Relaxed crystal structures

MgAl2SiO6 (R3), relaxed in r2SCAN:
{"group": "R3", "cell": {"a": 4.797, "c": 12.809}, "sites": [["Mg", "3a", 0, 0, 0.357], ["Al", "3a", 0, 0, 0.1446], ["Si", "3a", 0, 0, 0.6478], ["Al", "3a", 0, 0, 0.8499], ["O", "9b", 0.3104, -0.0263, 0.2443], ["O", "9b", 0.6973, -0.0331, 0.744]]}
